Relaxed surfaces of SnPO6H3 (P-1)

Miller indices refer to the conventional cell with roughly a = 6.5 Å, b = 6.4 Å, c = 6.0 Å, alpha = 103.2°, beta = 97.4°, gamma = 89.7°. A slab's termination, or an adsorbate's site, needn't be the most stable one. Unless it was free, the lattice is the bulk crystal's, which may come from another functional.

A (100) slab (12 H, 24 O, 4 P and 4 Sn atoms), relaxed in r2SCAN:
44
Lattice="6.0003 0 0 -1.4646 6.2707 0 0 0 26.1462" pbc="T T F"
O 0.894 1.808 7.147
H -0.045 5.956 7.058
H 1.566 2.532 7.296
O -0.041 5.042 7.378
O 2.525 3.922 7.483
H 1.793 4.567 7.451
O 5.098 0.304 7.955
Sn 4.216 4.612 8.19
P -0.14 1.588 8.304
O 4.844 2.707 8.407
O 0.676 1.437 9.592
O 3.953 4.806 10.184
H 4.206 0.281 10.736
O 4.267 1.096 11.25
O -0.09 3.639 11.294
P 4.79 4.66 11.482
Sn 0.177 1.629 11.556
H 2.98 1.628 11.647
O -0.586 6.004 11.855
O 2.137 2.15 11.955
H 2.399 3.087 12.001
O 3.79 4.197 12.561
O -0.09 1.911 13.585
H 1.301 3.021 14.145
O 1.563 3.958 14.192
O 4.287 0.105 14.291
H 0.721 4.481 14.499
Sn 3.523 4.479 14.59
P 4.911 1.449 14.664
O 3.791 2.469 14.853
O -0.567 5.013 14.896
H -0.505 5.828 15.41
O -0.252 1.303 15.962
O 3.024 4.671 16.554
O 4.857 3.401 17.739
P 3.84 4.52 17.843
Sn 5.485 1.497 17.956
O 4.603 5.805 18.191
H 1.907 1.541 18.696
O 1.176 2.186 18.663
O 3.742 1.066 18.769
H 2.135 3.576 18.85
O 2.806 4.3 18.999
H 3.746 0.152 19.088

A (001) slab (12 H, 24 O, 4 P and 4 Sn atoms), relaxed in r2SCAN:
44
Lattice="6.4394 0 0 0.0321 6.4689 0 0 0 27.0058" pbc="T T F"
H 3.85 5.002 7.652
H 5.047 5.971 7.656
O 4.814 5.033 7.752
H 1.12 2.333 8.925
O 1.674 1.616 9.254
O 0.546 4.588 9.548
O 5.132 0.397 9.646
O 4.753 2.845 9.672
O 2.978 5.052 9.673
Sn 4.996 4.84 9.967
P 1.717 4.842 10.523
P 4.903 1.606 10.584
Sn 1.657 1.603 11.225
O 1.419 6.042 11.424
O 3.666 1.385 11.458
O 6.085 1.785 11.544
O 1.893 3.651 11.479
O 5.09 4.896 11.952
H 5.922 5.293 12.244
H 4.159 4.389 13.077
H 2.605 4.02 13.159
O 1.684 1.637 13.319
O 3.423 4.064 13.687
H 2.502 1.68 13.847
H 0.948 1.312 13.929
H 5.624 0.408 14.762
O 0.016 0.805 15.054
O 3.213 2.05 15.527
O 5.461 3.916 15.462
O 1.44 4.316 15.548
O 3.72 6.127 15.582
Sn 3.45 4.098 15.781
P 0.204 4.095 16.421
P 3.389 0.859 16.483
Sn 0.111 0.861 17.038
O 2.128 0.649 17.333
O 0.353 2.856 17.333
O 6.414 5.304 17.359
O 4.561 1.113 17.458
O 3.433 4.085 17.752
H 3.986 3.368 18.081
O 0.292 0.668 19.254
H 0.092 6.198 19.35
H 1.257 0.699 19.354
